Relaxed structures: amorphous Al42Si25B19Ca14 oxide

A learned potential made each cell by melting and quenching, and DFT then relaxed it at 0 K.

A cell of the glass, with its volume free (Al17B7Ca6O62Si10), relaxed in r2SCAN+rVV10:
102
Lattice="10.9934 0 0 0 10.9934 0 0 0 10.9934" pbc="T T T"
O 6.281 6.841 0.017
Si 2.2 1.344 0.057
O 1.034 0.327 0.431
O 3.164 9.17 0.53
O 9.463 4.514 0.607
O 8.292 8.331 0.786
O 7.135 2.8 0.994
Al 0.968 6.268 1.123
O 1.476 4.556 1.195
O 2.499 2.396 1.267
Si 7.133 7.295 1.297
O 0.521 9.041 1.378
B 2.356 3.689 1.721
Si 2.13 8.877 1.725
O 2.232 7.246 1.906
Si 9.348 5.296 2.014
O 7.919 6.058 1.98
O 10.52 6.424 2.14
Si 6.558 2.567 2.437
O 6.06 7.725 2.442
O 5.192 1.721 2.458
O 3.185 4.021 2.79
Ca 9.69 8.492 2.916
Ca 3.948 6.274 2.956
O 2.656 9.732 3.011
O 6.09 4.06 3.089
O 9.399 4.276 3.237
Al 4 2.536 3.369
O 7.604 1.86 3.464
O 7.509 9.826 3.543
O 2.774 1.445 3.869
Al 6.629 8.387 3.986
Al 7.738 0.353 4.223
Si 2.769 10.847 4.206
O 8.029 7.407 4.491
Si 5.857 4.332 4.694
O 1.237 10.915 4.81
Al 8.912 4.176 4.86
O 5.158 5.764 4.901
O 2.652 6.804 4.89
O 10.51 9.242 4.853
O 4.772 3.062 4.982
O 5.202 8.387 5.022
O 4.004 10.553 5.202
Ca 1.079 2.399 5.357
B 0.54 9.884 5.432
O 7.236 4.114 5.461
O 8.473 0.36 5.742
O 9.766 2.882 5.669
B 8.5 6.896 5.664
O 9.153 5.708 5.763
Al 4.188 7.098 5.765
B 4.645 9.499 6.014
O 0.943 4.816 6.213
Al 1.847 6.292 6.358
Al 9.085 1.667 6.725
Al 4.518 2.519 6.688
O 3.58 8.657 6.686
O 8.317 7.667 6.821
O 0.813 9.753 6.768
O 5.717 9.848 6.844
O 2.832 2.127 6.851
Ca 9.466 9.657 6.948
O 3.515 6.119 7.147
B 0.26 4.409 7.343
O 5.532 1.412 7.527
O 4.96 4.003 7.501
O 7.718 2.436 7.571
Al 2.084 8.921 7.637
O 0.388 3.074 7.679
Ca 8.142 4.677 7.709
O 1.165 7.334 7.66
O 9.817 0.661 7.96
B 6.776 1.528 7.986
Al 2.013 2.714 8.245
Si 3.931 4.987 8.245
O 10.544 5.21 8.199
B 7.933 7.526 8.226
O 6.771 6.646 8.328
Al 6.225 9.994 8.478
O 2.562 4.304 8.71
O 7.702 8.941 8.754
O 7.216 0.521 8.883
Al 10.906 6.943 8.999
O 9.014 7.089 9.116
O 2.427 9.718 9.121
Al 8.978 0.859 9.481
O 4.671 5.617 9.537
Si 6.243 5.914 9.712
O 10.714 8.712 9.664
O 5.071 9.631 9.692
O 1.623 2.155 9.801
O 7.198 4.608 9.825
O 9.18 2.494 9.994
Al 8.914 8.737 10.142
Ca 0.179 3.964 10.183
Si 3.608 10.003 10.196
O 0.602 6.266 10.44
O 3.568 0.591 10.633
O 9.377 10.515 10.579
Al 8.162 3.563 10.885
Al 0.112 9.98 10.871

A cell of the glass, with its volume free (Al16B8Ca5O61Si10), relaxed in r2SCAN+rVV10:
100
Lattice="10.7062 0 0 0 10.7062 0 0 0 10.7062" pbc="T T T"
O 6.858 1.739 0.147
O 3.768 9.007 0.218
O 8.35 10.06 0.266
O 1.704 5.392 0.476
Si 0.932 9.753 0.74
O 1.809 0.395 0.756
O 5.199 3.662 0.933
O 8.361 7.043 0.978
Ca 5.571 5.893 1.157
B 9.121 10.491 1.298
O 1.823 8.592 1.528
B 3.212 8.777 1.451
O 5.488 10.69 1.518
O 10.315 9.884 1.686
Al 2.352 4.627 1.879
Al 6.92 1.033 1.997
O 0.185 2.358 2.003
B 7.775 7.708 2.005
O 6.454 8 2.027
O 8.693 0.81 2.077
Al 1.73 1.545 2.064
O 2.757 2.956 2.097
O 3.691 5.577 2.543
O 8.963 4.116 2.588
O 3.895 8.753 2.616
Al 5.616 9.378 2.8
O 6.865 2.519 2.991
Si 10.359 3.411 3.028
O 0.834 4.647 3.072
O 8.537 8.04 3.132
Ca 4.674 3.314 3.193
Si 7.597 3.874 3.413
O 6.563 5.106 3.379
O 1.868 0.589 3.54
O 6.872 10.581 3.465
B 0.669 5.889 3.727
O 1.711 6.68 3.878
Ca 2.014 9.022 4.076
Al 3.504 6.201 4.23
O 10.11 6.162 4.151
Ca 8.987 0.513 4.337
O 4.561 1.289 4.292
O 10.09 2.821 4.529
Si 9.185 7.446 4.457
O 5.369 9.245 4.672
Al 2.913 1.14 4.836
Al 5.88 0.313 4.926
O 5.408 6.604 4.914
O 3.71 4.608 4.982
O 7.839 4.048 5.089
O 10.07 8.721 5.093
Al 6.757 5.565 5.3
O 3.352 7.661 5.341
O 8.09 6.859 5.537
O 7.29 1.242 5.642
Si 4.913 7.992 5.605
O 2.344 2.497 5.716
O 2.841 10.443 5.869
Al 9.267 3.412 5.987
Si 2.846 3.929 6.174
O 1.617 4.923 6.469
Si 10.515 8.588 6.724
O 5.623 0.231 6.793
O 5.699 2.586 6.829
B 6.535 1.394 6.856
O 9.442 2.051 7.032
O 10.219 7.033 6.983
O 1.393 8.729 6.99
O 9.563 4.742 7.12
O 5.441 8.181 7.104
O 6.833 5.478 7.229
Al 8.502 6.248 7.301
Si 2.301 10.104 7.337
O 3.808 3.859 7.527
Al 0.41 5.561 7.459
O 9.672 9.656 7.532
B 4.99 3.231 7.752
Al 5.244 9.692 7.933
O 1.304 0.445 8.008
B 8.77 1.519 8.031
O 7.387 1.313 8.099
O 3.51 9.602 8.308
Al 10.604 10.503 8.795
Al 6.181 5.314 8.931
O 8.532 6.908 8.925
O 5.606 3.509 9.024
O 1.095 5.96 9.009
O 9.303 0.963 9.192
Ca 3.118 7.346 9.269
O 6.022 10.091 9.46
O 4.94 6.269 9.64
Al 7.519 0.394 9.809
O 0.5 9.346 9.956
O 4.372 1.463 10.138
O 7.369 5.102 10.252
B 0.706 5.584 10.288
Si 8.613 6.141 10.345
Si 5.451 2.613 10.486
O 10.075 5.448 10.594
Al 4.707 10.517 10.651

A cell of the glass, with its volume free (Al17B7Ca6O62Si10), relaxed in r2SCAN+rVV10:
102
Lattice="10.9734 0 0 0 10.9734 0 0 0 10.9734" pbc="T T T"
O 2.992 10.176 0.042
O 4.119 4.174 0.06
O 8.518 4.36 0.127
O 1.508 4.588 0.339
Si 0.419 1.149 0.403
Al 4.436 9.175 0.374
O 10.137 7.82 0.626
Al 6.182 1.003 0.717
Al 9.033 2.816 0.672
O 7.866 1.415 0.833
Al 7.15 5.185 0.827
O 5.505 10.417 0.946
Si 2.925 4.687 1.039
O 10.188 0.395 1.053
O 3.548 6.238 1.102
Al 8.384 8.042 1.063
O 1.57 1.661 1.451
B 0.138 7.953 1.597
O 6.332 4.064 1.837
O 5.2 1.933 1.874
O 7.602 6.658 1.89
O 0.588 9.219 1.872
O 3.944 8.631 2.024
O 8.451 9.535 1.996
Ca 3.457 0.245 2.201
Al 8.962 0.649 2.255
O 0.591 6.871 2.274
B 5.599 3.131 2.418
O 9.286 2.518 2.46
O 2.89 4.067 2.515
Si 3.855 7.123 2.487
Al 1.683 2.79 2.848
B 7.584 9.708 3.045
O 5.104 6.508 3.296
Si 0.335 9.866 3.349
O 7.6 0.073 3.44
O 0.361 3.687 3.483
O 2.625 6.71 3.513
B 1.252 6.763 3.471
Al 6.808 6.951 3.51
O 10.382 0.213 3.592
O 5.18 3.379 3.743
O 6.952 8.721 3.686
Si 9.792 3.336 3.845
O 2.561 1.753 3.911
O 1.834 10.11 3.891
O 10.437 8.737 4.14
O 8.835 4.57 4.19
Ca 3.717 4.863 4.678
O 0.615 6.742 4.671
O 6.848 2.103 4.844
B 5.704 2.756 4.837
Al 2.161 0.46 4.992
O 9.672 2.345 5.1
O 7.369 6.535 5.088
B 10.761 7.773 5.071
Al 7.342 0.507 5.22
Al 10.213 0.761 5.416
Al 8.216 5.127 5.737
O 3.592 0.413 5.939
O 6.115 10.451 5.911
O 8.804 10.843 5.909
O 5.003 3.032 6
Ca 7.948 8.628 5.998
O 0.855 0.789 6.081
O 10.241 7.878 6.292
O 2.774 4.485 6.619
Si 4.641 10.327 6.597
O 4.076 8.862 6.708
O 7.026 4.419 6.942
O 9.385 5.454 6.97
Ca 2.515 2.297 7.226
Si 5.988 3.267 7.323
Al 10.623 6.552 7.443
O 1.425 6.658 7.438
O 6.717 1.844 7.763
Si 2.193 5.292 7.884
O 4.74 0.071 8.121
O 7.519 8.21 8.057
O 4.898 3.561 8.45
Ca 3.004 8.113 8.415
O 1.013 4.33 8.496
Si 6.053 0.743 8.769
Ca 7.988 6.003 8.85
O 3.332 5.839 8.956
O 10.147 6.928 9.063
Si 7.906 9.19 9.271
O 7.076 10.621 9.296
O 9.464 9.611 9.374
O 2.546 2.475 9.563
Al 4.212 2.882 9.874
Al 10.563 8.383 9.86
O 1.302 8.862 9.903
Al 1.141 3.51 10.007
O 5.479 1.58 10.113
O 1.026 0.216 10.213
O 4.471 7.911 10.186
Al 4.538 6.138 10.272
O 6.224 5.729 10.423
B 1.784 10.063 10.406
O 7.554 8.294 10.586
O 10.712 2.541 10.713

A cell of the glass, with its volume free (Al16B8Ca5O61Si10), relaxed in r2SCAN+rVV10:
100
Lattice="10.7331 0 0 0 10.7331 0 0 0 10.7331" pbc="T T T"
B 0.739 3.511 0.349
Ca 8.846 5.474 0.33
O 9.744 0.57 0.587
O 6.514 3.997 0.578
O 0.641 9.137 0.629
Si 9.827 9.645 0.628
Al 2.501 1.396 0.833
O 4.197 2.105 0.758
B 1.793 8.455 0.829
O 0.39 4.687 0.975
O 0.991 2.43 1.269
O 8.787 3.185 1.473
Al 9.966 1.912 1.702
O 1.987 7.542 1.767
Si 7.185 3.359 1.919
O 9.018 9.009 1.891
O 3.076 0.458 2.189
O 6.602 1.871 2.219
O 10.102 6.525 2.203
O 5.638 10.196 2.173
Al 4.903 1.138 2.279
Si 0.264 5.237 2.54
O 5.997 7.499 2.78
O 6.944 4.48 3.037
O 1.771 5.375 3.134
Si 5.376 8.918 3.137
O 9.816 1.028 3.153
Al 2.87 7.158 3.191
O 0.765 10.067 3.243
Ca 7.821 10.722 3.2
O 4 5.777 3.253
Al 9.385 7.833 3.265
O 3.737 8.767 3.272
O 10.287 4.167 3.549
B 3.048 4.858 3.504
Al 2.506 10.133 3.471
B 0.267 0.535 3.696
Al 6.543 6.065 3.685
O 4.636 1.554 3.99
O 8.221 6.597 3.992
O 3.138 3.681 4.121
O 0.937 1.346 4.542
O 8.853 9.048 4.499
O 6.053 9.448 4.544
O 10.529 7.223 4.728
B 9.862 3.956 4.843
O 2.158 7.449 4.76
Si 4.058 2.646 4.99
O 9.227 2.807 5.174
O 2.588 10.292 5.19
O 5.884 5.917 5.294
B 1.004 7.192 5.349
Al 9.096 6.404 5.49
O 8.841 0.437 5.677
O 5.266 3.366 5.842
O 9.977 4.889 5.844
B 6.093 9.677 5.906
Si 8.751 9.568 6.019
Al 1.726 0.982 6.088
O 3.115 2.104 6.205
Si 9.428 1.754 6.38
Si 5.658 4.846 6.427
O 5.017 10.217 6.536
O 7.226 9.46 6.612
Al 3.384 9.633 6.551
O 0.981 6.828 6.728
O 8.342 6.915 6.906
O 0.224 1.626 6.977
O 9.861 9.213 7.112
O 3.322 8.081 7.289
O 6.979 4.607 7.371
O 4.458 5.304 7.444
O 2.367 10.723 7.574
O 8.562 2.016 7.735
Ca 4.581 1.256 7.928
Si 1.994 7.429 7.855
Ca 0.201 4.79 8.132
Al 8.173 5.917 8.295
Al 7.511 3.243 8.42
Al 10.052 8.315 8.611
O 1.183 8.565 8.713
O 2.363 6.112 8.77
Si 3.941 5.63 8.928
O 9.807 6.617 9.028
O 6.025 2.554 9.076
O 8.746 4.342 9.056
Ca 10.506 1.177 9.198
O 4.236 10.164 9.237
Al 2.42 10.032 9.259
O 4.742 6.975 9.548
O 7.123 6.385 9.65
O 0.661 3.306 9.78
O 9.367 9.337 9.839
O 4.012 4.396 9.916
B 6.138 7.202 9.987
O 1.835 0.679 10.138
Al 4.547 8.804 10.224
Al 5.191 3.241 10.49
O 6.159 8.355 10.68
O 2.847 8.808 10.704

A cell of the glass, with its volume free (Al17B7Ca6O62Si10), relaxed in r2SCAN+rVV10:
102
Lattice="10.7629 0 0 0 10.7629 0 0 0 10.7629" pbc="T T T"
O 0.929 4.773 0.267
O 5.368 7.202 0.403
O 3.934 0.658 0.513
Si 2.363 1.086 0.584
Al 2.739 4.078 0.603
O 2.739 6.76 0.58
O 4.447 4.101 1.009
O 2.152 2.523 1.219
O 1.496 10.614 1.188
O 9.334 4.155 1.31
O 6.811 5.23 1.503
O 8.248 7.306 1.476
Si 8.727 8.939 1.483
Al 6.446 6.968 1.717
Al 0.288 4.387 1.943
Al 5.766 3.827 2.007
O 6.839 2.447 2.055
O 10.24 9.108 2.06
Al 8.524 5.478 2.154
Si 2.45 6.568 2.164
O 2.193 4.966 2.395
O 7.663 9.71 2.407
O 8.996 1.63 2.718
O 10.241 5.842 2.666
Al 0.83 10.007 2.68
O 3.715 7.367 2.81
O 1.231 7.316 2.924
B 7.767 2.172 2.981
B 10.276 1.915 3.072
O 0.166 3.07 3.087
B 0.038 6.824 3.435
O 6.403 7.454 3.363
O 0.271 0.757 3.516
O 4.923 9.734 3.517
Al 6.586 9.161 3.635
O 5.355 4.109 3.703
Si 3.723 8.717 3.71
O 7.929 5.079 3.836
O 2.227 9.481 3.768
O 7.494 2.547 4.332
Si 6.813 4.058 4.428
O 10.279 7.177 4.614
O 2.158 1.566 4.777
B 0.831 1.044 4.868
Ca 3.086 3.982 4.951
Ca 7.932 6.908 5.263
O 3.641 8.185 5.278
O 7.301 9.077 5.272
O 0.685 10.493 5.601
B 3.142 1.19 5.663
O 10.7 1.921 5.657
Al 1.987 9.235 5.677
O 0.882 4.864 5.852
O 6.555 4.276 5.983
O 5.469 6.77 5.988
O 3.991 2.115 6.096
Al 0.251 6.553 6.23
B 4.676 7.832 6.228
O 3.171 10.629 6.172
O 8.597 0.34 6.291
O 6.09 0.217 6.55
O 1.295 7.923 6.528
Al 0.04 3.495 6.589
Si 7.417 10.027 6.585
Al 10.244 0.463 6.655
Ca 7.271 2.223 6.761
Al 5.613 5.352 7.001
O 9.41 6.409 6.962
O 3.915 4.791 7.113
O 9.151 3.639 7.205
Al 4.62 10.347 7.195
O 4.769 8.64 7.28
O 1.067 2.75 7.879
Al 8.651 5.196 7.941
O 7.676 9.356 8.023
O 6.92 5.523 8.183
O 10.674 0.371 8.334
Ca 3.65 2.428 8.34
Al 2.903 5.379 8.459
O 1.2 5.748 8.505
O 5.839 2.779 8.646
O 4.27 0.238 8.741
Si 0.535 1.734 9.028
O 7.528 1.142 9.121
O 3.998 6.611 9.08
B 6.913 2.343 9.374
O 9.583 5.051 9.503
O 3.143 4.119 9.642
Al 7.542 10.191 9.585
O 1.887 1.153 9.76
Si 0.292 5.816 9.858
Ca 5.723 4.89 10.019
O 10.285 2.294 10.115
O 7.499 3.306 10.17
Ca 0.277 9.383 10.175
Si 4.529 10.342 10.204
O 3.553 9.01 10.308
O 0.066 7.289 10.366
O 6.042 9.946 10.428
Al 9.179 3.558 10.469
Si 3.951 7.446 10.45
O 8.771 9.554 10.716

A cell of the glass, with its volume free (Al16B8Ca5O59Si9), relaxed in r2SCAN+rVV10:
97
Lattice="10.7067 0 0 0 10.7067 0 0 0 10.7067" pbc="T T T"
O 9.376 10.493 0.103
O 0.534 5.873 0.449
O 9.697 7.94 0.577
O 6.376 3.57 0.662
O 5.589 8.26 0.977
O 1.788 1.379 1.087
Si 0.858 2.723 1.087
O 2.806 8.007 1.328
O 10.056 2.252 1.482
Si 10.542 6.845 1.472
Al 9.331 0.692 1.579
O 7.737 1.37 1.78
Ca 8.427 3.731 1.826
Si 5.492 3.007 1.878
O 5.404 1.307 1.992
O 4.036 3.571 2.124
O 7.243 7.058 2.178
B 6.034 7.679 2.178
O 1.282 3.651 2.328
B 6.663 0.826 2.361
O 9.494 5.968 2.422
B 1.945 8.361 2.35
O 0.762 7.652 2.519
Ca 4.355 9.908 2.813
O 9.692 10.705 3.141
Al 2.713 3.335 3.204
O 6.435 3.378 3.192
O 2.229 9.413 3.157
Si 8.303 6.619 3.327
O 5.312 7.857 3.299
O 6.775 10.576 3.353
O 2.737 1.739 3.989
O 8.832 7.85 4.202
Al 8.34 10.704 4.219
O 7.711 5.491 4.29
Ca 0.948 0.068 4.411
Al 6.274 4.553 4.445
O 4.867 5.558 4.526
O 2.704 4.415 4.63
B 3.453 5.547 4.703
B 3.573 1.301 4.966
O 4.899 1.544 4.992
O 3.028 6.788 5
Al 4.7 7.46 4.957
O 8.06 1.615 5.119
O 4.552 9.207 5.227
O 0.037 2.005 5.594
Al 6.363 1.94 5.745
O 8.818 9.89 5.682
Si 9.082 8.27 5.762
O 2.988 0.411 5.861
O 6.367 3.696 5.982
Si 9.254 2.151 6.202
O 10.5 7.763 6.327
Ca 1.035 4.354 6.39
Si 3.761 9.812 6.493
O 8.996 3.702 6.599
O 7.842 7.882 6.708
O 0.719 10.266 6.7
O 5.11 7.099 6.825
O 2.719 8.675 7.114
Al 0.52 1.138 7.337
O 6.722 1.35 7.339
Al 7.461 4.12 7.308
O 1.755 2.556 7.465
Al 0.694 8.733 7.517
O 9.437 1.308 7.599
O 2.499 5.836 7.708
Al 6.684 7.13 7.694
O 4.707 10.216 7.713
Al 3.59 7.228 7.751
Ca 8.017 10.125 8.103
O 7.211 5.555 8.188
B 2.347 1.922 8.514
O 0.31 5.429 8.467
B 1.407 6.228 8.455
B 6.558 1.855 8.621
O 10.015 9.05 8.743
O 6.895 3.189 8.759
O 1.414 0.923 8.968
O 3.604 1.879 8.973
O 1.485 7.554 8.959
O 6.546 8.197 9.113
Al 4.532 0.384 9.199
O 4.049 7.569 9.514
O 6.151 0.983 9.578
Al 6.999 4.615 9.998
Al 10.456 4.781 10.038
Si 5.591 7.481 10.23
O 0.734 3.363 10.323
Al 2.618 8.378 10.349
O 3.457 10.113 10.251
O 8.74 4.601 10.405
O 5.937 5.953 10.425
Si 10.172 9.175 10.352
Al 1.935 0.282 10.515
O 1.079 9.445 10.645
